Relaxed structures from a DFT study of these cases:
- an O dangling bond (backed by two Hf) with F in place of the O near the interface of amorphous HfO2 on monolayer WSe2
- an O dangling bond (backed by two Hf) near the interface of amorphous HfO2 on monolayer WSe2

They can include metastable forms and reference structures, such as a clean host or a free molecule. Learned potentials proposed many of the starting structures, and made any amorphous part.

A periodic cell (FH7Hf50O103Se32W16), relaxed in r2SCAN+rVV10:
209
Lattice="13.1978 0 0 0 11.4296 0 0 0 20.1295" pbc="T T T"
Se 7.014 3.538 1.542
Se 8.687 6.428 1.536
Se 2.057 0.678 1.635
Se 5.353 0.71 1.611
Se 8.701 0.689 1.555
Se 11.998 0.692 1.6
Se 0.429 3.546 1.6
Se 3.688 3.516 1.618
Se 10.365 3.539 1.556
Se 2.058 6.414 1.609
Se 5.322 6.405 1.569
Se 12.004 6.401 1.584
Se 0.43 9.263 1.607
Se 3.683 9.303 1.624
Se 7.044 9.293 1.565
Se 10.355 9.276 1.575
W 8.693 2.603 3.205
W 7.029 5.458 3.186
W 10.336 5.451 3.212
W 5.369 8.339 3.213
W 8.689 8.328 3.218
W 7.048 11.191 3.235
W 10.336 11.175 3.249
W 2.053 2.581 3.292
W 5.376 2.621 3.258
W 11.975 2.596 3.263
W 3.691 5.44 3.254
W 0.42 5.453 3.272
W 2.071 8.309 3.285
W 11.977 8.302 3.257
W 0.42 11.158 3.297
W 3.717 11.179 3.301
Se 5.377 6.415 4.836
Se 5.417 0.724 4.939
Se 8.689 0.717 4.902
Se 11.961 0.698 4.942
Se 3.704 3.549 4.929
Se 0.402 3.558 4.947
Se 7.068 3.577 4.862
Se 10.31 3.565 4.896
Se 2.063 6.4 4.945
Se 8.672 6.405 4.852
Se 11.953 6.398 4.926
Se 3.745 9.253 4.939
Se 7.033 9.271 4.884
Se 10.321 9.264 4.916
Se 2.064 0.681 4.973
Se 0.414 9.243 4.952
H 5.873 6.626 7.024
O 5.454 3.437 7.256
H 8.483 7.037 7.309
H 0.361 0.365 7.534
F 3.572 6.144 7.702
O 0.118 10.866 7.701
O 0.935 2.079 7.759
O 10.97 2.498 7.818
O 6.144 6.283 7.89
O 8.386 7.728 7.979
Hf 5.958 1.716 8.07
O 2.825 9.373 8.16
O 4.018 0.962 8.257
O 7.96 1.351 8.443
O 13.072 5.04 8.49
O 1.025 7.677 8.524
Hf 12.682 3.162 8.613
Hf 5.009 4.686 8.734
O 11.925 8.652 8.899
O 6.018 11.137 8.934
O 10.666 6.399 9.016
Hf 2.395 1.897 9.064
O 3.17 3.81 9.111
Hf 2.965 7.523 9.099
Hf 0.636 9.657 9.101
Hf 9.917 2.018 9.349
Hf 9.998 8.267 9.295
O 5.003 8.518 9.323
Hf 4.064 10.474 9.268
Hf 12.723 6.697 9.546
Hf 6.823 7.478 9.468
O 8.76 3.746 9.593
O 5.807 2.904 9.689
O 9.862 11.21 9.709
O 8.098 9.196 9.84
O 2.09 11.396 9.777
Hf 7.799 11.224 9.871
O 0.84 2.924 10.223
O 6.476 5.47 10.188
O 4.053 6.03 10.194
O 11.751 1.336 10.262
O 11.287 3.639 10.325
Hf 9.911 5.187 10.583
O 1.62 6.25 10.583
O 2.263 9.022 10.584
O 8.778 7.027 10.711
O 13.052 10.58 10.917
Hf 7.293 3.325 11.018
Hf 2.351 4.374 10.979
O 8.372 1.451 11.079
O 3.175 2.107 11.097
O 13.114 8.032 11.18
O 10.479 8.976 11.206
O 4.262 10.76 11.339
Hf 11.155 11.106 11.337
O 11.561 6.075 11.383
O 6.376 7.838 11.57
O 7.049 10.496 11.676
Hf 12.629 2.653 11.8
Hf 1.695 11.013 11.816
Hf 5.208 6.064 11.884
O 8.839 4.349 12.106
Hf 1.71 7.744 12.118
Hf 8.434 8.74 12.059
O 6.275 1.903 12.277
Hf 4.374 1.287 12.412
O 0.866 4.245 12.369
O 3.737 4.684 12.379
O 3.808 7.801 12.438
O 6.311 4.436 12.52
O 0.753 1.249 12.645
Hf 11.686 7.66 12.646
Hf 5.261 9.366 12.589
O 11.247 1.242 12.73
O 9.358 10.666 12.865
Hf 7.627 0.519 13.114
O 1.359 9.504 13.143
O 2.938 0.168 13.35
O 11.774 3.713 13.336
O 9.728 8.048 13.493
O 0.434 7.098 13.592
O 5.59 11.294 13.607
O 7.131 8.934 13.695
O 11.897 9.531 13.657
O 8.543 2.252 13.781
Hf 7.836 4.228 13.925
O 3.683 2.477 13.975
Hf 0.028 5.051 14.125
O 7.969 6.229 14.085
O 11.433 6.199 14.142
O 5.213 6.307 14.053
Hf 10.52 2.404 14.242
Hf 4.27 4.358 14.423
Hf 1.867 1.536 14.459
O 2.663 5.591 14.595
O 4.778 8.997 14.614
O 0.681 3.131 14.829
Hf 10.215 10.038 14.776
Hf 0.326 9.407 15.047
O 6.229 3.881 15.072
O 9.595 4.261 15.129
Hf 9.743 6.495 15.148
Hf 6.624 7.533 15.078
O 7.696 11.344 15.098
O 10.214 0.657 15.285
Hf 3.48 7.286 15.261
O 1.209 11.242 15.434
Hf 5.618 10.731 15.548
O 2.041 8.592 15.774
O 10.155 8.35 15.928
O 11.921 10.312 16.02
O 11.495 2.602 16.091
O 13.141 5.193 16.149
O 7.939 6.842 16.431
O 5.181 7.1 16.405
O 2.281 2.082 16.469
O 4.214 3.984 16.523
O 6.06 1.135 16.623
O 6.665 9.344 16.582
O 12.874 8.019 16.828
O 4.002 11.068 16.798
Hf 8.3 0.778 16.921
O 8.122 2.862 16.861
Hf 0.233 3.223 16.891
Hf 11.393 0.581 17.128
Hf 6.19 3.399 17.068
O 10.198 5.839 17.084
O 2.94 6.589 17.085
O 9.604 10.602 17.142
Hf 10.086 3.727 17.253
Hf 1.939 0.15 17.401
O 0.078 1.192 17.59
Hf 1.67 8.013 17.836
Hf 10.806 8.909 17.785
Hf 12.365 6.125 17.904
O 9.958 1.686 17.982
O 6.443 5.141 18.042
Hf 3.206 3.121 18.08
O 11.893 4.098 18.162
Hf 4.731 6.485 18.233
Hf 8.165 6.436 18.315
O 1.378 9.958 18.312
Hf 5.077 0.504 18.406
O 1.413 3.78 18.36
O 7.309 0.059 18.524
Hf 7.083 9.435 18.538
O 8.867 8.374 18.587
O 5.224 2.578 18.652
O 11.723 10.555 18.699
O 3.11 1.13 18.778
O 9 4.576 18.92
O 0.793 6.62 18.884
O 11.264 7.411 18.932
O 6.457 7.502 18.901
O 3.597 8.094 18.93
H 12.663 10.438 18.934
O 3.624 4.973 19.141
H 2.703 5.291 19.239
H 4.098 8.925 19.156
O 5.263 10.097 19.154
H 8.475 3.991 19.484

A periodic cell (FH7Hf50O103Se32W16), relaxed in HSE06+D3(BJ):
209
Lattice="13.1978 0 0 0 11.4296 0 0 0 20.1295" pbc="T T T"
Se 2.055 0.685 1.639
Se 5.348 0.716 1.623
Se 8.695 0.696 1.563
Se 11.993 0.697 1.605
Se 3.686 3.526 1.627
Se 7.01 3.546 1.556
Se 10.36 3.544 1.567
Se 0.426 3.552 1.607
Se 2.055 6.418 1.618
Se 5.319 6.41 1.586
Se 8.682 6.431 1.552
Se 11.998 6.407 1.591
Se 0.427 9.269 1.615
Se 3.679 9.307 1.633
Se 7.038 9.296 1.579
Se 10.349 9.281 1.585
W 8.687 2.608 3.201
W 7.024 5.463 3.187
W 10.332 5.457 3.209
W 5.364 8.344 3.212
W 8.684 8.332 3.216
W 11.973 8.308 3.25
W 7.044 11.196 3.23
W 10.331 11.182 3.242
W 2.052 2.588 3.284
W 5.372 2.627 3.253
W 11.972 2.601 3.255
W 3.688 5.447 3.252
W 0.416 5.459 3.265
W 2.067 8.315 3.279
W 0.416 11.165 3.286
W 3.712 11.184 3.294
Se 7.062 3.58 4.848
Se 5.374 6.423 4.824
Se 8.67 6.41 4.838
Se 2.059 0.689 4.949
Se 5.41 0.729 4.914
Se 8.685 0.722 4.881
Se 11.958 0.702 4.918
Se 0.401 3.562 4.923
Se 3.702 3.554 4.91
Se 10.307 3.568 4.877
Se 2.058 6.405 4.925
Se 11.95 6.404 4.905
Se 0.41 9.25 4.928
Se 3.738 9.26 4.92
Se 7.028 9.278 4.866
Se 10.318 9.271 4.894
H 5.873 6.601 7.025
O 5.445 3.425 7.262
H 8.48 7.035 7.311
H 0.361 0.348 7.542
F 3.561 6.139 7.702
O 0.128 10.85 7.702
O 0.936 2.074 7.77
O 10.969 2.493 7.823
O 6.137 6.273 7.894
O 8.384 7.717 7.985
Hf 5.951 1.711 8.075
O 2.816 9.367 8.179
O 4.015 0.954 8.272
O 7.952 1.337 8.443
O 13.063 5.035 8.489
O 1.025 7.667 8.54
Hf 12.68 3.16 8.61
Hf 5.003 4.677 8.74
O 11.921 8.628 8.907
O 6.015 11.135 8.933
O 10.66 6.384 9.021
Hf 2.39 1.889 9.076
O 3.165 3.804 9.127
Hf 2.968 7.516 9.101
Hf 0.634 9.641 9.102
Hf 9.909 2.01 9.343
Hf 9.992 8.245 9.305
O 4.999 8.515 9.315
Hf 4.064 10.467 9.275
Hf 6.815 7.472 9.472
O 8.755 3.729 9.604
Hf 12.72 6.684 9.552
O 5.812 2.903 9.687
O 9.85 11.208 9.711
O 8.097 9.185 9.842
O 2.097 11.39 9.804
Hf 7.793 11.214 9.87
O 0.829 2.909 10.224
O 6.469 5.466 10.195
O 4.064 6.037 10.19
O 11.731 1.326 10.271
O 11.283 3.628 10.321
Hf 9.909 5.173 10.581
O 1.627 6.228 10.597
O 2.255 9.01 10.598
O 8.781 7.024 10.712
O 13.035 10.566 10.914
Hf 7.288 3.311 11.029
Hf 2.345 4.345 10.998
O 8.36 1.437 11.077
O 3.178 2.122 11.105
O 13.114 8.01 11.189
O 10.475 8.972 11.214
O 4.289 10.748 11.338
Hf 11.14 11.1 11.334
O 11.549 6.069 11.38
O 6.374 7.834 11.566
O 7.067 10.483 11.686
Hf 12.619 2.623 11.8
Hf 1.665 10.978 11.829
Hf 5.208 6.061 11.89
O 8.82 4.35 12.1
Hf 1.712 7.718 12.121
Hf 8.441 8.737 12.066
O 6.269 1.884 12.28
Hf 4.368 1.266 12.406
O 0.857 4.204 12.378
O 3.737 4.69 12.382
O 6.301 4.422 12.534
O 3.812 7.794 12.455
O 0.74 1.222 12.65
Hf 5.271 9.355 12.6
O 11.247 1.219 12.737
Hf 11.692 7.639 12.653
O 9.363 10.652 12.882
Hf 7.624 0.509 13.12
O 1.354 9.469 13.158
O 2.925 0.16 13.331
O 11.751 3.685 13.322
O 9.735 8.053 13.513
O 0.437 7.023 13.561
O 5.584 11.28 13.611
O 7.137 8.92 13.691
O 11.922 9.486 13.69
O 8.548 2.246 13.768
Hf 7.844 4.224 13.927
O 3.681 2.462 13.968
Hf 13.19 5.013 14.114
O 7.98 6.218 14.109
O 11.419 6.182 14.139
O 5.237 6.305 14.056
Hf 10.515 2.379 14.25
Hf 4.3 4.339 14.415
Hf 1.864 1.529 14.454
O 2.724 5.571 14.623
O 4.805 8.986 14.626
O 0.655 3.1 14.831
Hf 10.248 10.008 14.777
O 6.251 3.868 15.084
O 9.592 4.242 15.135
Hf 6.632 7.534 15.086
Hf 0.345 9.395 15.08
O 7.67 11.364 15.106
Hf 9.744 6.485 15.166
O 10.219 0.63 15.285
Hf 3.509 7.273 15.266
O 1.226 11.236 15.44
Hf 5.618 10.735 15.559
O 2.072 8.583 15.771
O 10.185 8.334 15.949
O 11.93 10.304 16.032
O 11.481 2.584 16.102
O 13.13 5.168 16.133
O 7.954 6.872 16.442
O 5.2 7.089 16.415
O 2.276 2.074 16.465
O 4.235 3.952 16.519
O 6.658 9.36 16.604
O 6.066 1.13 16.651
O 12.933 7.997 16.799
O 4.013 11.077 16.813
Hf 8.291 0.767 16.938
O 8.125 2.847 16.88
Hf 0.225 3.212 16.895
Hf 11.388 0.568 17.131
Hf 6.196 3.391 17.079
O 10.179 5.816 17.091
O 2.965 6.596 17.097
O 9.598 10.598 17.148
Hf 10.084 3.711 17.271
Hf 1.941 0.155 17.404
O 0.073 1.184 17.587
Hf 1.685 8.009 17.834
Hf 10.756 8.914 17.816
Hf 12.38 6.131 17.88
O 9.956 1.669 17.988
O 6.452 5.142 18.039
Hf 3.209 3.117 18.072
O 11.896 4.102 18.154
Hf 4.736 6.484 18.243
O 1.419 3.772 18.347
Hf 8.161 6.429 18.319
O 1.379 9.954 18.295
Hf 5.08 0.504 18.423
O 7.308 0.046 18.543
O 8.855 8.377 18.619
Hf 7.06 9.429 18.562
O 5.223 2.575 18.658
O 11.725 10.543 18.705
O 3.112 1.135 18.778
O 8.994 4.574 18.936
O 0.792 6.621 18.872
O 11.268 7.402 18.908
O 6.461 7.49 18.92
H 12.667 10.413 18.901
O 3.606 8.086 18.951
O 3.631 4.963 19.14
H 2.715 5.277 19.238
H 4.101 8.913 19.176
O 5.257 10.098 19.177
H 8.48 4.001 19.513
